Relaxed structures: P63/mmc Ru(10-10) on P-6m2 NbN(10-10)

3 cells of Ru(10-10) on 4 of NbN(10-10), with [0001] along [1-213]; the film is strained by +2.0% and −3.8% in the plane and +0.8% along its normal. The learned potential PET-MAD placed the film on the substrate, for up to three pairs of terminations. DFT then relaxed up to 6 Å on each side of the interface, with the rest of the substrate held and the rest of the film rigid, and the same atoms of each slab alone.

The interface (N20Nb20Ru30), relaxed in r2SCAN+rVV10:
70
Lattice="2.8728 2.9481 0 -5.7455 5.8961 0 0 0 35.84" pbc="T T F"
Nb 0 2.947 6.567
Nb -2.873 5.895 6.567
Nb 0 5.895 6.567
Nb -2.873 8.843 6.567
N 1.434 1.471 7.409
N -1.439 4.419 7.409
N 1.434 4.419 7.409
N -1.439 7.367 7.409
Nb -0.001 1.473 9.093
Nb -2.874 4.421 9.093
Nb -0.001 4.421 9.093
Nb -2.874 7.369 9.093
N -1.439 2.947 9.954
N 1.434 2.947 9.954
N -4.312 5.895 9.954
N -1.439 5.895 9.954
Nb 0 0 11.658
Nb -2.873 2.948 11.658
Nb 0 2.948 11.658
Nb -2.873 5.896 11.658
N -1.436 1.474 12.509
N 1.436 1.474 12.509
N -4.309 4.422 12.509
N -1.436 4.422 12.509
Nb 0.001 1.474 14.213
Nb -2.872 4.421 14.216
Nb 0.001 4.424 14.214
Nb -2.872 7.367 14.213
N -1.435 2.944 15.064
N 1.437 2.948 15.072
N -4.308 5.898 15.062
N -1.436 5.895 15.061
Nb 0.001 2.953 16.784
Nb -2.871 5.9 16.786
Nb 0.001 5.891 16.784
Nb -2.871 8.837 16.781
N -1.388 1.471 17.495
N 1.388 1.476 17.48
N -1.452 4.382 17.463
N -4.286 4.458 17.461
Ru 0.04 1.435 19.182
Ru -1.854 3.492 19.284
Ru -3.839 5.292 19.299
Ru 0.546 3.918 20.054
Ru -1.404 5.86 20.052
Ru -3.357 7.811 20.055
Ru -0.911 2.421 21.581
Ru -2.838 4.387 21.571
Ru -4.772 6.364 21.579
Ru 1.467 2.918 22.332
Ru -0.434 4.88 22.326
Ru -2.374 6.847 22.323
Ru 0.032 1.442 23.92
Ru -1.881 3.408 23.916
Ru -3.801 5.372 23.917
Ru 0.51 3.899 24.697
Ru -1.405 5.865 24.697
Ru -3.32 7.83 24.697
Ru -0.924 2.423 26.281
Ru -2.839 4.388 26.281
Ru -4.754 6.354 26.281
Ru 1.471 2.914 27.057
Ru -0.444 4.879 27.057
Ru -2.36 6.844 27.057
Ru 0.033 1.441 28.595
Ru -1.882 3.406 28.595
Ru -3.797 5.372 28.595
Ru 0.513 3.895 29.287
Ru -1.402 5.86 29.287
Ru -3.318 7.826 29.287

The strained slab of P63/mmc Ru(10-10) alone (Ru30), relaxed in r2SCAN+rVV10:
30
Lattice="2.8728 2.9481 0 -5.7455 5.8961 0 0 0 23.04" pbc="T T F"
Ru 0.038 1.439 6.493
Ru -1.877 3.405 6.493
Ru -3.793 5.37 6.493
Ru 0.516 3.897 7.238
Ru -1.399 5.862 7.238
Ru -3.314 7.827 7.238
Ru -0.92 2.422 8.765
Ru -2.835 4.388 8.766
Ru -4.75 6.353 8.766
Ru 1.474 2.914 9.556
Ru -0.441 4.879 9.556
Ru -2.356 6.844 9.556
Ru 0.037 1.44 11.123
Ru -1.878 3.405 11.123
Ru -3.793 5.371 11.123
Ru 0.516 3.897 11.904
Ru -1.399 5.863 11.904
Ru -3.314 7.828 11.904
Ru -0.919 2.421 13.488
Ru -2.834 4.386 13.488
Ru -4.749 6.351 13.488
Ru 1.476 2.911 14.264
Ru -0.439 4.877 14.264
Ru -2.354 6.842 14.264
Ru 0.039 1.439 15.802
Ru -1.876 3.404 15.802
Ru -3.791 5.369 15.802
Ru 0.518 3.893 16.494
Ru -1.397 5.858 16.494
Ru -3.312 7.823 16.494
